Relaxed structures: amorphous SiO2/HfO2 with an oxide layer of 75% Y and 25% Zr

Each slab has the added oxide between SiO2 below and HfO2 above. Learned potentials melted, quenched and relaxed it. DFT then relaxed only its middle, for up to 12 steps.

A slab (Hf24O109Si24Y6Zr2), relaxed in r2SCAN:
165
Lattice="10.5 0 0 0 10.5 0 0 0 29" pbc="T T F"
O 7.549 8.555 5.157
O 9.002 6.321 5.338
O 10.416 8.448 5.294
O 5.518 10.246 5.501
O 6.22 2.295 5.688
Si 8.935 7.883 5.698
O 3.552 1.296 5.798
O 8.865 1.651 5.881
O 2.268 9.375 5.91
O 0.997 1.225 6.027
O 2.024 6.709 5.951
O 8.237 4.099 6.148
O 0.493 4.634 6.096
Si 5.123 1.172 6.178
Si 1.264 8.144 6.197
Si 6.49 9.203 6.236
Si 2.34 0.419 6.432
Si 7.66 2.62 6.4
Si 9.44 5.14 6.366
Si 1.809 5.321 6.817
Si 10.136 1.412 6.852
O 3.163 4.462 7.119
O 5.609 8.139 7.091
O 8.773 8.165 7.306
O 7.305 10.165 7.284
O 9.89 0.076 7.73
O 0.75 8.021 7.746
O 5.156 1.197 7.816
O 9.471 5.821 7.844
O 10.246 2.674 7.88
O 2.434 0.303 8.042
O 7.465 2.416 8.004
Si 8.641 9.618 8.008
O 1.423 5.681 8.37
O 5.323 3.706 8.517
Si 4.047 4.688 8.511
O 4.529 6.225 8.523
Si 0.167 6.698 8.543
Si 5.025 7.752 8.567
Si 6.013 2.256 8.713
O 3.753 8.69 8.983
Si 10.075 3.211 9.374
Si 2.961 10.04 9.376
O 6.229 7.891 9.636
O 8.313 9.493 9.585
O 3.363 4.239 9.926
O 0.958 3.475 10.043
O 10.253 7.063 10.022
O 3.936 0.518 10.201
O 6.185 1.829 10.232
O 8.81 3.473 10.211
O 1.692 9.65 10.273
Si 7.169 8.84 10.56
Si 2.09 4.318 10.907
Si 5.253 0.808 11.092
O 1.78 5.87 11.106
O 6.156 9.948 11.263
Si 0.419 6.686 11.487
O 7.775 8.204 11.89
Si 1.304 9.542 11.855
O 10.436 10.395 12.01
O 9.93 5.72 12.248
O 0.911 8.018 12.214
O 2.078 3.609 12.359
Y 8.733 4.071 12.396
O 4.89 1.401 12.504
O 10.307 2.349 12.781
O 2.491 10.097 12.766
O 8.129 0.599 13.109
Si 9.741 0.791 13.145
O 7.011 4.91 13.162
Zr 7.114 9.243 13.541
Si 1.163 3.012 13.599
Zr 3.76 0.585 13.992
O 5.286 9.642 14.211
O 2.162 2.063 14.431
O 6.867 7.3 14.542
O 0.389 4.051 14.563
Si 6.983 5.65 14.581
O 10.21 0.634 14.657
O 10.406 8.065 15.219
O 8.472 5.566 15.317
O 8.029 9.471 15.329
O 4.684 1.846 15.433
O 5.955 4.86 15.572
O 3.024 10.215 15.741
O 8.261 2.854 15.78
Hf 8.698 0.824 16.005
O 3.23 7.425 15.975
Hf 8.782 7.604 16.084
Hf 6.104 2.958 16.338
Hf 9.841 4.268 16.332
Y 4.892 8.745 16.253
Y 1.461 8.748 16.487
Y 2.78 1.784 16.7
O 6.81 0.872 16.977
Y 3.086 5.549 16.995
O 1.469 3.773 17.102
O 9.969 6.082 17.166
O 10.1 0.807 17.275
O 4.263 3.589 17.26
O 6.776 7.811 17.29
O 9.552 8.595 17.799
O 4.562 10.19 18.1
O 1.658 7.066 18.231
O 6.552 3.323 18.272
O 9.706 3.575 18.257
O 1.748 10.353 18.267
O 4.413 6.866 18.432
Hf 6.51 0.205 18.883
Hf 6.376 7.046 19.038
Hf 10.091 6.994 19.035
O 2.94 2.173 19.066
Hf 1.166 3.508 19.119
Hf 10.197 10.491 19.118
O 8.206 6.146 19.222
O 8.321 0.662 19.308
Hf 4.646 3.493 19.273
O 2.966 4.782 19.303
Hf 3.272 0.075 19.529
Y 8.117 3.962 19.633
Hf 2.914 6.917 19.784
O 5.474 1.613 19.914
O 0.475 1.741 19.94
O 6.217 8.837 19.887
O 5.813 5.125 19.966
O 0.464 5.272 19.953
O 0.232 8.688 20
O 2.983 8.774 20.191
O 4.329 3.482 21.567
O 9.581 3.486 21.557
O 4.33 6.979 21.566
O 9.582 6.978 21.557
O 4.334 10.479 21.565
O 9.585 10.478 21.557
O 1.609 3.474 21.759
O 6.856 3.478 21.762
O 1.609 6.974 21.761
O 6.858 6.977 21.762
O 1.612 10.475 21.756
O 6.859 10.477 21.758
Hf 0.499 1.723 22.041
Hf 0.496 5.224 22.044
Hf 0.499 8.723 22.041
Hf 5.746 1.726 22.05
Hf 5.744 5.228 22.052
Hf 5.747 8.727 22.05
Hf 8.334 3.477 23.144
Hf 8.335 6.975 23.145
Hf 3.081 10.473 23.148
Hf 8.335 10.475 23.142
Hf 3.08 3.473 23.151
Hf 3.081 6.973 23.151
O 4.377 1.727 23.522
O 9.629 1.729 23.511
O 4.375 5.228 23.525
O 9.627 5.229 23.518
O 4.377 8.726 23.522
O 9.629 8.726 23.513
O 1.935 1.722 23.572
O 7.19 1.726 23.572
O 1.934 5.222 23.574
O 7.187 5.227 23.575
O 1.935 8.725 23.572
O 7.189 8.728 23.573

A slab (Hf24O109Si24Y6Zr2), relaxed in r2SCAN:
165
Lattice="10.5 0 0 0 10.5 0 0 0 29" pbc="T T F"
O 5.884 4.93 5.22
O 6.747 2.186 5.306
O 7.482 9.965 5.372
O 4.007 6.961 5.505
O 6.456 7.503 5.518
O 4.28 2.982 5.669
O 2.08 8.963 5.713
O 2.395 1.121 5.788
O 1.597 6.34 5.842
Si 5.82 3.424 5.876
O 1.711 3.65 5.872
Si 5.43 6.338 5.948
Si 7.099 0.85 6.173
Si 2.645 7.499 6.194
O 8.898 7.745 6.231
Si 7.484 8.54 6.184
Si 2.865 2.581 6.309
O 9.919 5.189 6.292
Si 1.023 4.974 6.483
Si 1.762 10.338 6.543
O 0.201 0.15 6.872
O 5.765 0.5 7.072
Si 9.241 6.435 7.121
O 8.332 1.097 7.193
O 6.34 3.605 7.417
O 5.428 6.012 7.563
O 7.07 8.876 7.732
O 7.943 5.783 7.812
O 2.886 7.628 7.799
O 3.097 2.569 7.908
Si 9.657 0.679 8.003
O 2.472 10.2 7.987
O 1.308 4.886 8.085
Si 6.574 5.019 8.199
O 10.321 6.966 8.242
Si 6.027 9.979 8.323
Si 3.154 8.936 8.72
O 10.076 2.051 8.797
O 4.735 9.194 8.851
Si 0.511 5.819 9.165
O 9.348 10.109 9.186
Si 2.984 2.445 9.528
O 6.775 0.118 9.591
O 9.949 4.689 9.652
Si 0.065 3.187 9.83
O 6.381 4.791 9.774
O 4.395 3.04 10.037
O 1.676 3.284 10.016
O 2.755 1.018 10.258
O 2.703 8.655 10.275
Si 8.135 10.017 10.296
O 1.262 6.47 10.418
Si 5.581 3.796 10.794
O 7.966 8.572 10.948
O 9.948 2.774 11.223
O 6.684 2.755 11.382
Si 1.825 7.673 11.352
O 8.373 0.612 11.485
Zr 1.927 0.038 11.809
O 0.81 8.857 11.825
O 4.838 4.666 11.951
Si 7.556 1.743 12.275
O 2.575 7.143 12.664
Y 7.585 7.507 12.732
O 0.704 1.222 12.827
Si 10.311 2.546 12.762
O 7.124 5.278 12.851
O 8.691 2.5 13.232
Si 5.548 5.413 13.209
O 3.212 10.461 13.25
O 6.598 1.047 13.362
O 0.406 3.905 13.421
O 5.415 7.048 13.35
O 9.069 6.74 13.976
Y 8.649 4.606 14.298
O 4.766 4.903 14.57
Y 3.5 7.075 14.608
Si 6.346 1.176 14.964
O 9.789 9.311 15.129
Zr 3.445 0.253 15.196
O 5.398 10.388 15.248
O 10.421 2.236 15.287
O 5.425 2.493 15.264
Hf 1.127 3.819 15.379
O 2.122 5.679 15.59
Y 10.447 7.244 15.578
O 2.595 8.938 15.63
O 7.761 1.293 15.747
O 2.552 2.052 15.742
O 6.939 4.766 15.662
O 10.098 5.024 15.837
Hf 9.749 0.534 15.911
Si 5.47 4.008 15.957
O 4.197 4.336 17.027
O 0.917 0.26 17.397
O 9.093 7.248 17.359
O 3.542 0.167 17.462
O 6.306 3.407 17.53
O 3.688 7.23 17.453
O 1.384 3.7 17.551
O 1.171 7.241 17.602
O 6.348 7.156 17.594
O 8.909 0.248 17.696
O 8.961 3.428 17.66
Y 7.791 5.41 17.672
O 6.335 0.28 17.778
Hf 2.324 1.829 17.806
Hf 2.522 5.571 17.794
Hf 2.501 8.878 17.83
Y 7.621 8.894 17.878
Hf 7.674 1.904 18.098
O 3.891 2.106 19.042
Hf 5.094 3.798 19.141
Hf 5.097 7.184 19.113
Hf 10.283 7.163 19.14
Hf 10.276 0.137 19.24
Hf 4.993 0.215 19.163
Hf 10.294 3.679 19.151
O 3.87 5.436 19.322
O 9.252 5.429 19.342
O 3.909 8.945 19.279
O 9.21 8.891 19.434
O 1.19 1.892 19.53
O 1.246 5.443 19.509
O 1.255 9.032 19.522
O 9.148 1.884 19.576
O 6.426 5.375 19.567
O 6.385 2.009 19.678
O 6.36 8.921 19.652
O 0.053 0.2 21.267
O 5.304 0.197 21.269
O 0.049 3.687 21.277
O 5.3 3.687 21.271
O 0.051 7.186 21.266
O 5.302 7.187 21.264
O 2.578 0.19 21.458
O 7.828 0.194 21.465
O 2.574 3.686 21.471
O 7.825 3.69 21.474
O 2.574 7.184 21.455
O 7.825 7.192 21.462
Hf 1.462 8.938 21.744
Hf 1.458 1.937 21.757
Hf 6.709 1.941 21.759
Hf 1.457 5.434 21.756
Hf 6.71 5.44 21.753
Hf 6.712 8.942 21.752
Hf 4.043 0.187 22.848
Hf 4.042 7.184 22.843
Hf 9.294 7.19 22.849
Hf 9.297 0.191 22.852
Hf 4.045 3.685 22.854
Hf 9.293 3.689 22.86
O 0.085 1.937 23.23
O 5.333 1.939 23.228
O 0.084 5.442 23.228
O 5.333 5.439 23.22
O 0.085 8.942 23.211
O 5.333 8.938 23.216
O 2.894 1.933 23.283
O 8.146 1.94 23.287
O 2.895 5.44 23.279
O 8.144 5.445 23.282
O 2.895 8.935 23.269
O 8.146 8.941 23.28

A slab (Hf24O109Si24Y6Zr2), relaxed in r2SCAN:
165
Lattice="10.5 0 0 0 10.5 0 0 0 29" pbc="T T F"
O 0.84 8.941 5.353
O 9.098 7.178 5.596
O 3.725 9.862 5.617
O 5.346 7.885 5.672
O 6.382 10.398 5.807
O 1.665 0.791 5.92
O 8.989 4.465 5.858
O 8.192 1.866 6.013
O 4.191 5.452 6.049
O 2.261 3.598 6.085
O 6.791 5.821 6.073
Si 9.937 8.491 6.132
Si 2.143 9.735 6.058
Si 5.168 9.394 6.24
O 8.937 9.77 6.222
Si 8.383 5.905 6.342
Si 7.77 0.373 6.521
Si 5.375 6.476 6.471
Si 1.586 2.216 6.682
Si 9.028 3.075 6.71
O 0.037 2.566 6.888
Si 2.922 4.879 6.876
O 1.899 6.135 7.115
O 2.336 8.826 7.419
O 10.449 7.977 7.587
Si 1.474 7.513 7.895
O 5.347 9.317 7.869
O 8.534 5.994 7.967
O 7.542 0.557 8.117
O 2.355 1.893 8.069
O 5.153 6.781 8.068
O 8.458 3.424 8.208
O 3.437 4.273 8.307
Si 5.214 8.133 8.983
Si 2.932 2.97 9.122
Si 8.52 4.809 9.078
O 1.528 7.256 9.482
Si 7.455 0.753 9.727
O 3.897 8.46 9.831
O 9.901 4.501 9.862
O 4.061 2.219 9.995
O 7.217 5.053 9.978
O 6.458 8.054 10.048
O 1.814 3.522 10.15
O 5.936 0.329 10.158
O 10.451 1.728 10.319
O 8.622 10.365 10.367
Si 0.269 3.302 10.55
O 7.592 2.172 10.594
O 0.356 9.338 10.587
Si 1.04 7.9 10.892
Si 10.075 0.223 11.024
Si 4.778 1.139 10.956
Si 6.495 5.139 11.42
Si 3.7 8.882 11.385
O 3.765 0.01 11.523
O 4.948 4.902 11.555
O 0.218 6.686 11.633
Si 6.444 8.014 11.678
O 2.299 8.272 11.866
Si 7.115 2.441 12.146
O 0.144 3.833 12.119
O 6.99 6.54 12.143
O 5.494 2.028 12.153
O 4.908 8.165 12.175
O 7.294 4.065 12.391
O 7.3 9.126 12.48
O 10.242 0.499 12.563
Si 0.521 5.413 12.636
O 2.058 5.436 13.11
Y 3.808 4.007 13.248
O 7.881 1.811 13.38
O 2.354 2.477 13.625
Y 10.423 2.11 13.943
O 10.125 5.532 13.967
Si 7.19 9.142 14.118
Y 8.028 5.515 14.537
O 5.644 9.419 14.525
O 7.697 7.656 14.599
O 8.147 10.038 15.062
O 1.123 0.706 15.211
O 4.642 2.451 15.167
O 6.598 4.114 15.258
O 3.71 5.037 15.268
Y 1.685 6.062 15.335
Y 7.131 1.732 15.505
O 0.217 7.914 15.538
Zr 2.591 2.107 15.573
O 1.115 3.703 15.55
O 9.076 2.826 15.736
O 2.997 8.119 15.883
Hf 1.373 9.454 16.118
Hf 8.767 8.275 16.334
Hf 4.79 9.088 16.269
O 3.497 0.253 16.422
Hf 5.031 4.107 16.421
O 8.627 6.172 16.621
O 6.177 0.2 16.992
O 9.948 9.82 17.023
Hf 10.225 3.801 17.076
O 6.603 8.285 17.056
O 0.852 5.624 17.419
O 3.496 2.82 17.505
O 6.217 2.645 17.639
O 5.59 5.694 17.613
O 0.833 2.372 17.779
Hf 4.688 1.182 17.978
O 1.599 9.492 18.103
O 4.606 9.473 18.435
O 8.626 3.9 18.536
Y 7.667 6.044 18.609
O 8.546 8.298 18.609
Hf 6.761 9.444 18.799
O 8.364 0.547 19.002
Hf 10.09 9.773 18.999
Hf 2.085 2.69 19.238
O 3.114 4.662 19.216
Hf 1.496 6.062 19.244
Hf 7.434 2.443 19.273
Zr 4.673 5.918 19.349
O 3.17 7.339 19.255
O 3.239 0.972 19.427
Hf 2.891 9.413 19.51
O 5.947 0.882 19.692
O 6.027 7.6 19.734
O 0.702 4.255 19.805
O 6.071 4.35 19.814
O 0.557 7.847 19.788
O 0.653 0.741 19.861
O 2.014 2.522 21.411
O 7.263 2.533 21.402
O 2.016 6.027 21.409
O 7.266 6.019 21.402
O 2.012 9.524 21.41
O 7.26 9.52 21.402
O 4.736 2.526 21.597
O 9.988 2.526 21.597
O 4.739 6.024 21.595
O 9.991 6.027 21.602
O 4.735 9.526 21.598
O 9.986 9.526 21.596
Hf 0.605 0.775 21.893
Hf 5.852 0.775 21.885
Hf 0.608 4.275 21.893
Hf 5.859 4.275 21.888
Hf 0.607 7.776 21.895
Hf 5.855 7.775 21.885
Hf 3.274 2.523 22.993
Hf 8.521 2.525 22.986
Hf 3.276 6.023 22.991
Hf 8.52 6.023 22.988
Hf 3.27 9.523 22.994
Hf 8.519 9.523 22.986
O 1.979 0.774 23.364
O 4.422 0.775 23.417
O 7.229 0.776 23.351
O 9.669 0.775 23.415
O 1.985 4.277 23.363
O 4.426 4.274 23.415
O 7.232 4.277 23.363
O 9.673 4.273 23.417
O 1.982 7.777 23.366
O 4.424 7.773 23.414
O 7.23 7.772 23.354
O 9.671 7.776 23.418

A slab (Hf24O109Si24Y6Zr2), relaxed in r2SCAN:
165
Lattice="10.5 0 0 0 10.5 0 0 0 29" pbc="T T F"
O 9.739 0.756 5.304
O 1.187 9.284 5.434
O 9.006 8.667 5.632
O 8.738 3.546 5.731
O 8.251 6.157 5.715
Si 10.173 9.781 5.89
O 3.973 8.956 6.033
O 6.047 0.08 6.149
O 2.245 6.961 6.091
Si 9.345 2.083 6.215
O 5.645 2.652 6.24
O 3.972 4.904 6.24
O 6.487 8.022 6.302
Si 2.411 8.58 6.305
Si 8.047 7.609 6.429
Si 8.325 4.835 6.652
Si 5.438 9.182 6.708
O 3.032 2.526 6.758
O 0.265 2.458 6.881
Si 4.377 3.445 6.872
Si 6.451 1.424 6.952
Si 2.793 5.747 7.019
O 8.058 1.578 7.075
Si 1.647 2.975 7.513
O 1.712 4.614 7.491
O 6.914 4.845 7.499
O 10.213 9.863 7.511
O 9.506 5.06 7.765
O 2.159 9.079 7.841
O 8.411 7.379 8.038
O 3.34 6.514 8.331
O 4.755 3.789 8.432
O 0.404 7.352 8.434
O 5.422 9.258 8.351
O 5.941 1.275 8.485
Si 0.667 8.96 8.455
Si 9.608 6.411 8.663
O 1.731 2.239 8.942
Si 6.05 4.673 8.88
Si 5.934 10.4 9.377
O 5.352 5.844 9.779
Si 3.694 5.953 9.803
O 6.987 3.773 9.856
O 0.528 9.459 9.969
O 2.828 4.63 10.105
O 7.213 9.807 10.119
O 9.295 6.074 10.156
Si 2.299 3.07 10.34
O 4.902 0.019 10.677
O 3.678 2.377 10.912
O 3.328 7.021 10.968
O 8.507 1.929 11.201
O 2.333 0.345 11.279
Si 7.476 3.199 11.29
Si 1.036 9.929 11.419
Si 3.822 0.904 11.548
O 1.168 3.247 11.457
Si 8.847 5.954 11.664
O 8.336 4.449 11.944
Y 6.604 9.032 11.966
O 10.341 0.189 12.17
O 7.945 7.217 12.191
O 1.604 8.64 12.248
O 6.38 2.854 12.397
Si 2.915 7.708 12.383
Si 8.945 0.97 12.457
O 10.133 6.102 12.622
O 7.81 10.434 12.92
O 4.303 8.368 12.966
O 4.248 0.676 13.105
Y 1.167 4.539 13.136
O 2.488 6.586 13.501
O 9.195 2.054 13.712
O 3.215 3.958 13.803
O 6.691 5.489 13.976
Y 4.583 5.68 14.202
Zr 8.977 7.067 14.192
Y 7.039 3.484 14.333
O 10.125 8.477 14.617
Zr 4.399 9.9 14.659
O 0.889 3.096 14.888
O 6.114 8.565 14.878
O 10.302 5.874 15.15
Si 9.915 2.431 15.159
Y 1.327 7.506 15.496
O 2.752 9.258 15.513
Hf 2.934 3.294 15.625
O 5.126 3.821 15.627
O 8.865 3.528 15.741
O 7.982 6.958 16.032
O 5.395 0.353 16.111
O 9.932 1.118 16.103
O 2.77 1.375 16.117
O 5.351 6.451 16.146
Si 6.499 7.612 16.123
O 2.739 5.345 16.171
Y 9.382 5.393 17.105
Hf 5.356 4.884 17.384
Hf 2.399 10.465 17.433
O 0.83 6.696 17.568
O 6.412 8.177 17.648
O 0.614 9.273 17.556
O 3.726 3.616 17.746
Hf 9.668 0.268 17.842
O 0.639 4.059 17.791
O 7.278 4.496 17.783
O 3.928 9.065 17.77
O 7.745 10.152 18.049
Hf 5.623 10.406 17.978
Hf 2.258 5.309 18.187
O 0.988 1.161 18.534
O 4.234 6.157 18.536
O 3.787 0.85 18.692
O 6.082 1.767 18.84
O 9.046 1.914 18.839
O 9.057 7.07 18.855
Hf 0.501 7.97 19.212
Hf 0.357 2.88 19.339
Hf 7.513 3.174 19.312
Hf 7.709 8.451 19.253
Hf 4.177 2.619 19.418
Hf 3.819 7.956 19.403
O 2.099 6.727 19.684
O 2.28 3.8 19.824
O 5.652 4.071 19.809
O 2.199 9.238 19.774
O 5.705 9.162 19.836
O 9.445 9.451 19.789
O 9.253 4.176 19.861
O 0.478 2.876 21.466
O 4.003 2.877 21.469
O 7.491 2.874 21.472
O 0.493 8.127 21.465
O 4.012 8.128 21.462
O 7.503 8.125 21.467
O 0.493 0.154 21.657
O 3.998 0.156 21.655
O 7.496 0.156 21.664
O 0.495 5.402 21.664
O 4 5.403 21.665
O 7.496 5.405 21.67
Hf 2.245 4.296 21.949
Hf 2.247 9.545 21.942
Hf 5.749 9.541 21.946
Hf 9.244 9.54 21.948
Hf 5.748 4.29 21.958
Hf 9.242 4.29 21.955
Hf 0.49 1.627 23.049
Hf 4.003 6.881 23.05
Hf 3.995 1.626 23.05
Hf 7.493 1.627 23.057
Hf 0.499 6.879 23.05
Hf 7.501 6.881 23.057
O 2.237 2.926 23.416
O 5.742 2.924 23.435
O 9.236 2.924 23.433
O 2.254 8.179 23.413
O 5.753 8.178 23.425
O 9.249 8.176 23.427
O 2.244 0.486 23.467
O 5.74 0.481 23.473
O 9.245 0.481 23.475
O 2.249 5.739 23.473
O 5.748 5.735 23.482
O 9.252 5.734 23.479

A slab (Hf24O109Si24Y6Zr2), relaxed in r2SCAN:
165
Lattice="10.5 0 0 0 10.5 0 0 0 29" pbc="T T F"
O 8.508 2.124 5.233
O 8 7.351 5.243
O 0.157 7.94 5.2
O 2.84 7.321 5.283
O 0.565 1.267 5.387
O 5.411 6.386 5.448
O 2.162 9.77 5.397
O 5.884 2.443 5.472
O 3.276 1.653 5.603
O 7.429 4.682 5.601
O 9.048 9.944 5.598
Si 1.643 8.293 5.78
Si 9.2 8.319 5.849
Si 9.534 1 5.865
Si 7.337 3.072 5.906
Si 6.974 6.236 5.919
Si 1.981 0.748 6.012
Si 3.934 6.487 6.142
Si 4.66 1.943 6.422
O 3.195 5.057 6.367
O 4.979 0.571 7.238
O 1.437 8.235 7.377
O 9.583 1.3 7.469
O 7.467 2.858 7.514
O 4.41 3.12 7.511
O 7.012 6.582 7.52
O 9.196 7.953 7.452
O 4.149 7.168 7.584
O 1.915 0.639 7.658
Si 3.121 4.091 7.655
O 1.792 3.168 7.787
O 7.395 0.229 8.084
Si 8.22 1.629 8.272
Si 5.835 0.018 8.491
Si 8.152 7.243 8.481
Si 1.863 1.843 8.749
O 5.303 9.065 8.905
O 3.116 4.991 8.973
Si 4.301 7.805 9.041
Si 1.385 8.435 8.997
O 8.887 6.099 9.412
O 7.585 8.318 9.491
O 2.914 8.45 9.543
O 3.218 1.941 9.628
O 0.683 7.152 9.647
O 5.628 1.115 9.737
O 0.613 9.68 9.715
O 8.513 1.852 9.82
O 0.788 1.684 9.912
O 4.662 6.612 10.172
Si 3.992 5.087 10.307
O 4.974 3.787 10.382
Si 4.581 2.151 10.455
Si 9.949 6.631 10.546
Si 0.846 0.336 10.853
Si 7.701 8.515 11.108
Si 8.492 1.058 11.225
O 7.788 10.135 11.256
O 9.139 7.746 11.429
O 0.224 5.575 11.53
O 2.986 5.094 11.576
O 2.082 0.006 11.803
O 10.026 0.73 11.784
O 6.379 8.064 11.83
O 4.473 1.86 12.049
O 7.966 2.144 12.279
Si 1.629 5.605 12.376
Y 4.624 7.499 12.834
O 2.052 7.05 12.938
Zr 3.219 0.626 13.451
O 1.716 2.087 13.457
Y 6.232 2.302 13.614
Y 9.801 2.42 13.642
O 1.304 4.576 13.593
O 5.635 5.747 13.729
O 3.235 9.15 14.023
O 5.157 0.546 14.123
O 9.378 8.675 14.217
O 8.924 4.269 14.271
Si 1.895 3.345 14.465
Y 0.977 8.215 14.542
O 5.859 8.12 14.633
O 8.331 1.345 14.843
O 3.363 3.639 14.987
Si 5.936 6.545 15.09
O 0.533 10.243 15.384
O 0.677 2.935 15.529
Zr 8.862 9.93 15.543
O 3.041 0.99 15.587
O 6.06 2.752 15.691
Y 4.767 9.632 15.828
Hf 9.173 5.143 15.905
O 0.16 6.62 15.932
O 7.371 6.263 15.96
O 4.591 6.428 16.028
O 6.83 10.433 16.494
Hf 4.154 2.59 16.558
Hf 1.053 1.174 16.728
Hf 7.495 1.776 16.961
O 8.598 3.63 17.148
O 9.495 0.899 17.153
O 2.324 8.055 17.298
O 8.993 8.71 17.318
O 2.376 2.463 17.63
O 5.698 8.242 17.557
O 4.187 4.409 17.686
O 0.528 4.737 17.794
Hf 4.25 6.646 17.944
Hf 0.727 6.769 17.901
O 5.709 2.102 18.031
Hf 7.457 7.307 17.967
O 3.878 10.365 17.985
O 9.09 6.1 18.384
O 0.907 0.112 18.517
O 6.083 5.878 18.658
O 2.445 5.972 18.758
O 7.805 0.633 18.939
Hf 2.461 9.322 18.937
Hf 9.384 9.955 18.912
Hf 2.244 3.956 18.963
Hf 9.378 4.157 19.006
Y 5.877 10.074 18.987
Hf 5.697 3.885 19.095
O 0.52 8.181 19.427
O 7.644 8.49 19.538
O 0.477 3.053 19.603
O 7.594 3.313 19.558
O 4.011 8.113 19.567
O 3.969 3.077 19.711
O 2.298 4.285 21.201
O 5.796 4.292 21.198
O 9.297 4.286 21.196
O 2.299 9.534 21.2
O 5.797 9.541 21.196
O 9.294 9.537 21.197
O 2.296 1.756 21.392
O 5.796 1.764 21.39
O 9.297 1.759 21.392
O 2.296 7.006 21.394
O 5.796 7.014 21.397
O 9.297 7.009 21.387
Hf 0.548 2.873 21.682
Hf 4.046 2.877 21.682
Hf 7.547 2.878 21.679
Hf 0.547 8.123 21.679
Hf 4.045 8.126 21.684
Hf 7.547 8.128 21.68
Hf 2.296 0.287 22.784
Hf 5.796 0.291 22.78
Hf 9.295 0.288 22.782
Hf 2.296 5.537 22.785
Hf 5.796 5.54 22.785
Hf 9.296 5.539 22.779
O 0.546 1.435 23.211
O 4.045 1.437 23.208
O 7.545 1.438 23.205
O 0.546 4.243 23.153
O 4.047 4.245 23.157
O 7.547 4.245 23.153
O 0.543 6.686 23.208
O 4.044 6.686 23.212
O 7.549 6.688 23.207
O 0.545 9.493 23.151
O 4.048 9.495 23.157
O 7.546 9.496 23.155

A slab (Hf24O109Si24Y6Zr2), relaxed in r2SCAN:
165
Lattice="10.5 0 0 0 10.5 0 0 0 30" pbc="T T F"
O 2.934 7.616 5.368
O 2.021 5.082 5.521
O 2.283 10.496 5.736
O 10.009 3.853 5.887
O 4.697 5.555 5.926
O 1.854 2.555 6.141
O 7.084 4.106 6.142
Si 3.159 6.142 6.052
Si 2.674 8.983 6.25
Si 1.091 3.98 6.32
O 6.705 0.15 6.5
Si 2.622 1.268 6.72
O 4.266 1.364 6.708
Si 8.585 3.684 6.733
O 9.384 10.019 6.697
Si 6.032 5.204 6.816
O 4.204 9.258 6.827
Si 5.177 0.056 7.107
O 8.49 2.088 7.077
O 6.965 6.523 7.069
O 1.292 8.655 7.081
Si 8.154 0.487 7.228
O 9.471 7.399 7.3
Si 10.236 8.835 7.493
O 2.877 6.383 7.639
O 1.141 4.42 7.886
O 8.774 4.814 7.914
Si 8.352 6.4 7.932
O 2.164 1.002 8.28
O 5.543 4.683 8.29
Si 2.068 5.465 8.702
O 5.476 10.496 8.67
O 8.065 0.122 8.806
O 10.206 9.215 9.073
O 4.18 2.595 9.435
O 7.935 6.933 9.363
Si 4.663 4.169 9.573
Si 6.681 0.148 9.706
Si 2.97 1.511 9.652
O 3.223 4.891 9.654
O 1.04 6.206 9.7
O 3.58 0.235 10.472
O 6.646 1.556 10.549
O 1.739 2.135 10.509
Si 10.252 9.166 10.695
O 6.051 9.542 10.762
O 5.496 4.566 10.919
Si 8.209 7.151 10.918
O 8.744 8.684 11.136
Si 0.537 6.422 11.226
O 0.251 0.057 11.342
O 9.427 6.163 11.334
O 0.722 8.051 11.436
Si 4.625 10.006 11.477
O 6.835 6.832 11.672
Si 1.081 1.415 11.8
Si 5.785 5.646 12.133
Si 6.643 1.392 12.174
O 3.871 8.845 12.264
O 1.231 5.566 12.381
O 4.363 6.342 12.518
O 5.258 0.525 12.603
O 7.94 0.555 12.559
O 10.457 2.231 12.623
O 2.32 1.171 12.82
O 6.401 2.561 13.223
Si 4.17 7.706 13.389
O 6.437 5.101 13.475
Hf 9.435 0.886 13.851
O 9.311 4.382 13.976
Zr 0.704 4.487 14.032
O 9.163 9.36 14.107
O 5.592 7.964 14.193
Si 2.066 1.281 14.472
O 0.816 0.2 14.588
Zr 7.511 3.802 14.578
O 3.075 7.669 14.566
Y 0.581 8.306 14.701
O 1.607 2.832 14.77
Hf 7.461 8.538 14.769
Y 5.482 1.148 14.915
O 8.391 1.955 15.04
O 3.442 0.881 15.174
O 8.958 7.161 15.289
O 0.88 5.969 15.369
O 6.761 10.046 15.749
O 5.82 3.038 15.911
O 7.624 4.997 16.193
Y 4.612 7.135 16.434
Si 8.208 6.433 16.53
O 6.967 7.57 16.629
O 0.425 8.585 16.762
O 1.327 1.062 17.189
O 3.017 6.11 17.503
Y 0.864 6.423 17.478
O 4.521 8.986 17.531
Hf 5.781 3.278 17.833
O 5.62 5.427 17.878
O 8.984 6.268 17.964
Y 6.678 9.561 18.033
O 8.83 10.388 18.122
O 6.493 1.367 18.175
Hf 0.375 10.064 18.174
O 3.801 3.214 18.347
Hf 1.994 2.257 18.587
O 7.705 3.608 18.762
O 1.307 4.295 18.925
O 1.642 8.18 18.909
Hf 8.337 1.666 19.091
O 10.45 1.672 19.21
Hf 3.697 5.345 19.223
Hf 7.31 5.593 19.314
Hf 3.446 9.167 19.26
O 2.228 0.352 19.441
O 7.058 7.62 19.502
O 4.324 7.263 19.652
O 5.448 4.608 20.083
O 5.374 9.819 20.089
O 10.463 9.689 20.316
O 7.668 1.041 20.796
O 2.034 2.508 20.945
Hf 0.778 4.274 20.921
O 2.477 5.656 20.917
Y 0.835 7.771 20.939
Hf 5.742 7.99 20.957
Hf 0.591 0.932 21.085
O 10.155 5.905 21.242
O 7.593 5.319 21.267
O 3.058 8.935 21.26
O 4.788 2.385 21.463
O 9.959 2.64 21.462
Hf 5.959 0.913 22.003
Hf 5.862 4.369 22.049
O 5.008 6.45 22.183
O 7.451 7.794 22.388
O 1.911 0.481 22.704
O 6.899 2.839 22.726
O 5.438 9.172 22.705
O 9.921 0.456 22.827
O 1.546 4.336 22.829
O 1.765 7.596 22.844
Hf 3.122 2.344 22.966
Hf 8.728 2.201 23.118
O 4.17 4.163 23.118
Hf 3.065 5.957 23.143
Hf 8.761 6.024 23.083
O 9.807 7.814 23.081
Hf 3.353 9.381 23.152
O 9.416 4.12 23.323
O 4.349 0.805 23.39
O 7.421 0.617 23.486
Hf 8.424 9.324 23.489
O 6.852 5.537 23.863
Hf 5.978 7.401 23.942
O 3.983 7.547 24.204
Hf 0.729 0.554 24.416
Hf 0.553 4.169 24.523
Hf 0.668 7.707 24.542
O 1.941 2.386 24.629
O 9.937 2.204 24.811
O 2.022 9.432 24.782
O 1.934 5.811 24.852
O 9.957 5.995 24.863
O 7.254 8.527 24.894
O 9.995 9.464 24.967
